Relaxed point defects in MgS (Fm-3m)

Each is one defect in a periodic cell, named by the atoms that it adds and removes. Nearby atoms may have rearranged, and its site needn't be the most stable one. Unless it was free, the lattice is the bulk crystal's, which may come from another functional.

N in place of one S atom (Mg27NS26, charge +1), loosely relaxed in r2SCAN:
54
Lattice="-7.8056 0 7.8056 0 7.8056 7.8056 -7.8056 7.8056 0" pbc="T T T"
S -2.565 2.568 2.59
S -5.175 5.111 2.602
Mg -7.784 5.183 2.641
Mg -2.644 5.169 2.638
Mg -5.19 7.54 2.599
Mg -10.382 7.779 2.606
S -7.723 7.831 2.603
S -5.142 2.536 5.097
S -5.19 7.852 5.144
Mg -10.367 5.182 5.239
S -7.765 5.165 5.201
Mg -5.168 5.171 5.195
S -2.621 5.192 5.242
S -10.375 7.77 5.204
Mg -7.784 7.764 5.24
Mg -2.571 7.776 5.213
Mg -10.349 10.397 5.188
S -7.743 10.383 5.199
Mg -5.199 10.399 5.445
Mg -7.793 12.996 5.378
Mg -5.176 2.571 7.514
S -7.745 2.469 7.699
S -5.068 5.126 7.705
Mg -10.343 2.563 7.787
Mg -12.941 5.168 7.805
Mg -10.346 7.745 7.818
Mg -5.165 7.736 7.788
S -12.963 7.813 7.849
S -2.581 7.783 7.819
Mg -7.766 10.338 7.806
S -10.403 10.354 7.84
Mg -10.368 12.981 7.79
Mg -7.781 15.572 7.794
S -10.333 5.152 7.852
S -7.748 7.722 7.851
S -5.158 10.364 7.871
S -7.767 12.971 7.863
Mg -7.628 5.03 7.962
N -6.992 4.404 9.878
Mg -7.889 2.618 10.316
Mg -5.208 5.288 10.319
Mg -7.777 7.843 10.447
S -5.174 7.765 10.392
S -10.5 7.897 10.42
Mg -5.133 10.335 10.39
Mg -10.139 10.391 10.4
S -7.71 10.375 10.409
S -10.427 12.926 10.406
S -8.032 5.42 10.807
S -10.465 10.395 12.943
S -7.793 7.828 13.05
Mg -7.775 10.374 12.998
S -12.991 12.948 13.008
Mg -13.001 15.553 12.995

N in place of one S atom (Mg27NS26, charge +3, atomic moments summing to 1.3 μB), loosely relaxed in r2SCAN:
54
Lattice="-7.8056 0 7.8056 0 7.8056 7.8056 -7.8056 7.8056 0" pbc="T T T"
Mg -5.147 2.546 2.603
S -2.573 2.583 2.596
S -5.223 5.107 2.595
Mg -2.787 5.132 2.597
Mg -7.787 5.187 2.601
Mg -5.153 7.522 2.599
S -7.725 7.774 2.601
Mg -7.947 10.192 2.603
S -5.172 2.571 5.131
S -5.18 7.832 5.131
Mg -7.781 2.582 5.204
Mg -10.382 5.182 5.211
S -7.783 5.176 5.155
Mg -5.18 5.179 5.204
S -2.568 5.17 5.178
Mg -12.97 7.776 5.216
S -10.379 7.777 5.197
Mg -7.787 7.777 5.216
Mg -2.572 7.774 5.21
Mg -10.375 10.372 5.211
S -7.744 10.396 5.188
Mg -7.795 12.997 5.392
Mg -5.182 10.383 5.465
Mg -5.185 2.582 7.544
Mg -7.785 5.185 7.617
S -7.749 2.595 7.828
S -5.196 5.144 7.822
S -10.37 5.161 7.823
Mg -10.375 7.772 7.795
S -7.768 7.763 7.831
Mg -5.165 7.772 7.796
S -2.571 7.775 7.808
Mg -7.782 10.385 7.806
Mg -2.575 10.365 7.791
Mg -10.382 12.986 7.79
S -7.775 12.982 7.85
Mg -5.183 12.983 7.806
S -12.978 7.837 7.872
S -10.435 10.38 7.866
S -5.168 10.37 7.88
N -6.79 4.186 10.401
S -7.916 5.316 10.438
S -10.373 7.769 10.409
S -5.19 7.778 10.413
Mg -7.737 7.993 10.413
Mg -10.125 10.356 10.402
S -7.71 10.43 10.411
S -10.376 12.926 10.408
Mg -12.795 13.151 10.399
Mg -10.374 15.574 10.406
S -10.444 10.381 12.93
S -7.766 7.777 12.993
S -13.004 12.948 12.99
Mg -15.585 15.584 15.602

N in place of one S atom (Mg27NS26, charge +2, atomic moments summing to 0.6 μB), relaxed in r2SCAN:
54
Lattice="-7.8056 0 7.8056 0 7.8056 7.8056 -7.8056 7.8056 0" pbc="T T T"
S -2.583 2.555 2.601
S -5.178 5.101 2.598
Mg -2.656 5.103 2.608
Mg -5.139 7.52 2.598
Mg -10.367 7.77 2.598
S -7.72 7.788 2.601
Mg -7.931 10.254 2.599
S -5.171 2.562 5.136
S -5.188 7.864 5.117
Mg -10.392 5.185 5.219
S -7.781 5.178 5.163
Mg -5.181 5.187 5.202
S -2.603 5.172 5.214
S -10.389 7.779 5.201
Mg -7.793 7.79 5.22
Mg -2.574 7.774 5.204
Mg -10.381 10.378 5.216
S -7.773 10.407 5.216
Mg -7.812 13.015 5.331
Mg -5.213 10.418 5.444
Mg -5.21 2.606 7.559
Mg -7.795 5.193 7.695
S -7.768 2.602 7.781
Mg -12.982 5.187 7.8
S -10.382 5.165 7.808
S -5.198 5.166 7.782
Mg -10.37 7.763 7.801
S -7.766 7.781 7.81
Mg -5.171 7.779 7.787
S -2.58 7.787 7.8
Mg -7.788 10.382 7.803
Mg -10.394 12.99 7.793
S -7.78 12.989 7.841
S -12.982 7.853 7.881
S -10.451 10.375 7.88
S -5.166 10.374 7.869
N -6.705 4.104 10.346
S -10.366 7.769 10.41
S -5.151 7.782 10.401
Mg -7.701 7.858 10.414
Mg -10.126 10.347 10.407
Mg -5.143 10.343 10.405
S -7.708 10.378 10.409
S -10.392 12.929 10.408
Mg -7.774 12.975 10.406
Mg -12.855 13.135 10.393
S -7.892 5.291 10.503
S -10.469 10.388 12.922
S -7.781 7.803 13.025
Mg -7.79 10.384 13.008
S -13.01 12.974 13.019
Mg -12.988 15.578 13.017
Mg -10.378 10.378 15.597
Mg -15.593 15.6 15.601

N in place of one S atom (Mg64NS63, charge -1), relaxed in r2SCAN:
128
Lattice="-10.4075 0 10.4075 0 10.4075 10.4075 -10.4075 10.4075 0" pbc="T T T"
Mg -2.592 2.602 0.031
Mg -7.806 7.816 0.031
Mg -2.592 0.031 2.602
Mg -5.185 2.602 2.602
S -2.612 2.602 2.602
Mg -7.806 5.223 2.602
S -5.201 5.207 2.602
Mg -2.592 5.173 2.602
Mg -10.377 7.816 2.602
S -7.806 7.797 2.602
Mg -5.234 7.816 2.602
S -10.391 10.424 2.602
Mg -5.206 0.002 5.202
Mg -7.805 2.602 5.223
S -5.2 2.602 5.209
Mg -2.592 2.602 5.173
Mg -10.405 5.202 5.201
S -7.805 5.207 5.208
Mg -5.206 5.201 5.202
S -2.603 5.206 5.207
S -10.41 7.806 5.207
Mg -7.806 7.816 5.173
S -5.201 7.805 5.207
S -13.01 10.405 5.207
Mg -10.403 10.412 5.2
S -7.806 10.424 5.188
S -10.392 13.01 5.188
Mg -7.806 0.03 7.816
Mg -10.378 2.602 7.817
S -7.806 2.602 7.798
Mg -5.234 2.602 7.816
S -10.41 5.206 7.805
Mg -7.805 5.174 7.816
S -5.201 5.207 7.806
S -13.009 7.806 7.806
Mg -10.4 7.806 7.806
S -7.806 7.806 7.806
Mg -5.211 7.806 7.806
S -2.602 7.806 7.806
S -15.609 10.405 7.805
Mg -13.009 10.415 7.806
S -10.41 10.405 7.806
Mg -7.806 10.438 7.795
S -5.201 10.405 7.806
S -13.009 13.009 7.806
Mg -10.377 13.009 7.796
S -7.805 13.01 7.813
Mg -5.234 13.009 7.795
Mg -13.009 15.604 7.806
S -10.41 15.614 7.806
Mg -7.806 15.581 7.796
S -10.391 2.602 10.424
S -13.01 5.206 10.405
Mg -10.404 5.2 10.412
S -7.805 5.188 10.424
S -15.609 7.805 10.405
Mg -13.009 7.806 10.416
S -10.41 7.807 10.405
Mg -7.805 7.796 10.438
S -5.201 7.806 10.405
Mg -20.811 10.412 10.412
S -18.213 10.424 10.424
Mg -15.615 10.412 10.412
S -13.008 10.405 10.405
Mg -10.405 10.41 10.41
S -7.806 10.404 10.404
Mg -5.206 10.41 10.41
S -2.602 10.405 10.405
S -15.627 13.009 10.424
Mg -13.019 13.01 10.439
S -10.411 13.01 10.403
Mg -7.806 13.009 10.389
S -5.201 13.009 10.405
Mg -15.615 15.607 10.412
S -13.009 15.614 10.405
Mg -10.405 15.609 10.41
S -7.806 15.615 10.404
Mg -5.207 15.609 10.41
Mg -13.009 18.213 10.416
S -10.41 18.212 10.405
Mg -18.212 13.01 10.778
S -10.391 5.188 13.01
S -13.009 7.806 13.01
Mg -10.377 7.795 13.01
S -7.806 7.814 13.009
Mg -5.234 7.796 13.009
S -15.628 10.424 13.009
Mg -13.02 10.439 13.01
S -10.41 10.404 13.009
Mg -7.805 10.389 13.01
S -5.2 10.403 13.01
Mg -18.213 10.781 13.009
Mg -20.439 13.01 13.011
N -18.213 13.009 13.01
Mg -15.988 13.01 13.009
S -12.999 13.009 13.01
Mg -10.426 13.01 13.009
S -7.806 13.01 13.009
Mg -18.213 15.241 13.01
S -15.627 15.595 13.009
Mg -13.019 15.58 13.009
S -10.411 15.615 13.009
S -13.009 18.213 13.01
Mg -18.214 13.01 15.241
Mg -13.01 7.806 15.604
S -10.41 7.806 15.614
Mg -7.806 7.796 15.581
Mg -15.615 10.412 15.607
S -13.008 10.405 15.614
Mg -10.405 10.41 15.609
S -7.805 10.404 15.615
S -15.628 13.01 15.595
Mg -13.02 13.01 15.581
S -10.41 13.01 15.615
Mg -20.811 15.608 15.608
S -18.213 15.595 15.595
Mg -15.615 15.607 15.607
S -13.009 15.614 15.614
S -15.609 18.214 15.614
Mg -13.009 18.213 15.604
Mg -13.009 10.415 18.213
S -10.41 10.405 18.213
S -13.009 13.009 18.213
S -15.608 15.614 18.214
Mg -13.009 15.604 18.213
Mg -20.807 18.213 18.213
S -18.213 18.213 18.213
Mg -15.619 18.213 18.213

N in place of one S atom (Mg64NS63, atomic moments summing to 0.2 μB), relaxed in r2SCAN:
128
Lattice="-10.4075 0 10.4075 0 10.4075 10.4075 -10.4075 10.4075 0" pbc="T T T"
Mg -7.799 7.798 0.001
Mg -2.607 0.023 2.605
Mg -5.202 2.602 2.603
S -2.586 2.624 2.6
S -5.241 5.211 2.617
Mg -2.73 5.233 2.64
Mg -10.415 7.816 2.617
S -7.816 7.804 2.607
Mg -5.226 7.83 2.616
Mg -7.809 10.363 2.596
S -10.377 10.454 2.601
Mg -5.207 0.002 5.206
S -5.198 2.597 5.19
Mg -2.595 2.634 5.199
Mg -10.417 5.21 5.232
S -7.813 5.207 5.202
Mg -5.219 5.213 5.233
Mg -13.018 7.812 5.219
S -10.414 7.818 5.212
Mg -7.818 7.815 5.213
S -5.234 7.83 5.218
Mg -2.618 7.82 5.226
S -13.007 10.418 5.203
Mg -10.415 10.43 5.208
S -7.816 10.45 5.184
Mg -5.215 10.416 5.219
S -10.387 13.03 5.177
S -2.681 5.229 5.289
Mg -7.825 13.025 5.299
Mg -10.437 15.639 5.379
S -7.787 2.58 7.743
Mg -5.197 2.602 7.786
Mg -12.991 5.203 7.842
S -10.401 5.195 7.825
Mg -7.8 5.204 7.777
S -5.206 5.205 7.804
Mg -2.636 5.215 7.828
Mg -15.609 7.806 7.811
S -13.007 7.801 7.823
Mg -10.409 7.785 7.842
S -7.812 7.822 7.803
Mg -5.212 7.811 7.816
S -2.621 7.824 7.834
Mg -0.014 7.838 7.828
S -15.61 10.403 7.806
Mg -13.012 10.402 7.811
S -10.41 10.407 7.818
Mg -7.813 10.406 7.819
S -5.221 10.423 7.82
Mg -2.609 10.415 7.816
S -13.008 13.003 7.812
Mg -10.416 13.005 7.816
S -7.813 13.014 7.838
Mg -5.204 13.014 7.818
Mg -7.804 15.618 7.815
S -10.418 15.62 7.866
S -10.378 2.482 10.294
Mg -7.8 2.594 10.267
S -7.688 5.169 10.295
Mg -12.989 2.606 10.406
Mg -15.592 5.199 10.419
S -12.968 5.191 10.448
S -15.609 7.799 10.415
Mg -12.989 7.783 10.445
S -10.396 7.759 10.448
Mg -7.812 7.782 10.406
S -5.211 7.812 10.419
Mg -2.616 7.817 10.418
S -18.196 10.418 10.418
Mg -15.602 10.396 10.405
S -13.004 10.401 10.415
Mg -10.405 10.385 10.419
S -7.811 10.402 10.419
Mg -5.206 10.408 10.419
S -2.611 10.413 10.419
S -15.623 12.989 10.417
Mg -13.004 13 10.408
S -10.41 13.008 10.421
Mg -7.805 13.006 10.426
S -5.201 13.012 10.419
Mg -15.59 15.608 10.39
S -13.015 15.611 10.425
Mg -10.407 15.608 10.444
S -7.807 15.612 10.42
S -10.41 18.217 10.425
Mg -10.407 20.792 10.391
Mg -10.271 5.065 10.54
N -9.72 4.52 12.472
Mg -10.408 2.655 12.917
Mg -7.857 5.205 12.918
S -7.831 7.787 13.007
Mg -5.229 7.809 13.012
S -13.092 7.885 13.041
Mg -10.441 7.929 13.05
Mg -13.036 10.427 13.023
S -10.417 10.441 13.024
Mg -7.808 10.403 13.01
S -5.21 10.411 13.018
S -15.661 10.455 13.017
Mg -15.569 13.01 13.002
S -13.01 13.017 13.015
Mg -10.41 13.026 13.015
S -7.811 13.012 13.011
S -15.659 15.578 13.008
Mg -13.022 15.617 13.024
S -10.416 15.617 13.024
Mg -7.825 15.611 13.015
S -13.018 18.219 13.02
S -10.736 5.527 13.409
Mg -7.84 7.797 15.607
S -13.036 10.436 15.625
Mg -10.418 10.421 15.641
S -7.804 10.4 15.597
S -15.657 13.018 15.591
Mg -13.021 13.02 15.62
S -10.413 13.014 15.609
Mg -7.8 13.002 15.587
S -18.238 15.589 15.586
Mg -15.637 15.616 15.615
S -13.024 15.615 15.619
S -15.624 18.208 15.61
S -10.434 7.883 15.698
S -10.41 10.408 18.212
Mg -7.809 10.398 18.194
S -13.028 13.014 18.21
Mg -10.411 13.001 18.184
S -15.613 15.611 18.225
S -18.21 18.209 18.221
